Relaxed surfaces of In3Rh2 (P-3m1)

Miller indices refer to the conventional cell with roughly a = 4.5 Å, c = 5.5 Å. A slab's termination, or an adsorbate's site, needn't be the most stable one. Unless it was free, the lattice is the bulk crystal's, which may come from another functional.

A (0001) slab (6 In and 4 Rh atoms), relaxed in r2SCAN:
10
Lattice="4.4888 0 0 -2.2444 3.8874 0 0 0 23.7092" pbc="T T F"
In 0 2.592 7.191
Rh 2.244 1.296 8.288
In 0 0 9.099
Rh 0 2.592 9.973
In 2.244 1.296 11.019
In 0 2.592 12.69
Rh 2.244 1.296 13.737
In 0 0 14.61
Rh 0 2.592 15.421
In 2.244 1.296 16.518

A (0001) slab with H added as an adsorbate (1 H, 18 In and 12 Rh atoms), relaxed in r2SCAN with the first 15 atoms held:
31
Lattice="0 7.7748 0 -6.7332 3.8874 0 0 0 23.7092" pbc="T T F"
In -4.489 2.592 5.941
In 0 2.592 5.941
In -2.244 6.479 5.941
Rh -2.244 1.296 7.038
Rh -4.489 5.183 7.038
Rh 0 5.183 7.038
In 0 0 7.849
In -2.244 3.887 7.849
In -4.489 7.775 7.849
Rh -4.489 2.592 8.723
Rh 0 2.592 8.723
Rh -2.244 6.479 8.723
In -2.244 1.296 9.769
In -4.489 5.183 9.769
In 0 5.183 9.769
In -4.489 2.599 11.45
In -0.002 2.595 11.444
In -2.243 6.482 11.444
Rh -2.254 1.305 12.472
Rh -4.489 5.184 12.473
Rh -6.724 9.08 12.472
In -6.729 3.89 13.341
In -2.248 3.89 13.341
In -4.489 7.779 13.336
Rh -0.004 2.592 14.198
Rh -2.241 6.479 14.198
Rh -4.489 10.353 14.305
In -2.214 1.279 15.241
In -4.489 5.243 15.244
In -0.03 5.166 15.241
H -4.489 2.977 15.881

A (0001) slab with S added as an adsorbate (18 In, 12 Rh and 1 S atoms), relaxed in r2SCAN with the first 15 atoms held:
31
Lattice="0 7.7748 0 -6.7332 3.8874 0 0 0 23.7092" pbc="T T F"
In -4.489 2.592 5.941
In 0 2.592 5.941
In -2.244 6.479 5.941
Rh -2.244 1.296 7.038
Rh -4.489 5.183 7.038
Rh 0 5.183 7.038
In 0 0 7.849
In -2.244 3.887 7.849
In -4.489 7.775 7.849
Rh -4.489 2.592 8.723
Rh 0 2.592 8.723
Rh -2.244 6.479 8.723
In -2.244 1.296 9.769
In -4.489 5.183 9.769
In 0 5.183 9.769
In -0.005 2.595 11.431
In -2.254 6.492 11.445
In -4.505 10.368 11.445
Rh -4.487 5.182 12.444
Rh -2.268 1.32 12.5
Rh -0.033 5.192 12.5
In -4.501 7.794 13.331
In -0.023 7.776 13.331
In -2.242 3.886 13.352
Rh -6.62 6.413 14.149
Rh -2.267 6.523 14.197
Rh -4.538 10.364 14.197
In -4.403 5.134 15.242
In -0.073 5.285 15.347
In -2.369 9.083 15.347
S -0.605 2.941 16.387

A (0001) slab with S added as an adsorbate (18 In, 12 Rh and 1 S atoms), relaxed in r2SCAN with the first 15 atoms held:
31
Lattice="0 7.7748 0 -6.7332 3.8874 0 0 0 23.7092" pbc="T T F"
In -4.489 2.592 5.941
In 0 2.592 5.941
In -2.244 6.479 5.941
Rh -2.244 1.296 7.038
Rh -4.489 5.183 7.038
Rh 0 5.183 7.038
In 0 0 7.849
In -2.244 3.887 7.849
In -4.489 7.775 7.849
Rh -4.489 2.592 8.723
Rh 0 2.592 8.723
Rh -2.244 6.479 8.723
In -2.244 1.296 9.769
In -4.489 5.183 9.769
In 0 5.183 9.769
In 0 2.592 11.379
In -4.489 2.592 11.461
In -2.244 6.479 11.461
Rh -4.484 5.18 12.495
Rh 0 5.189 12.495
Rh -2.249 9.068 12.495
In -2.266 3.9 13.352
In -4.467 7.787 13.352
In 0 7.75 13.352
Rh 0 2.592 14.005
Rh -4.489 2.592 14.243
Rh -2.244 6.479 14.243
In -2.235 1.301 15.343
In -4.498 5.188 15.343
In 0 5.173 15.343
S 0 2.592 16.417
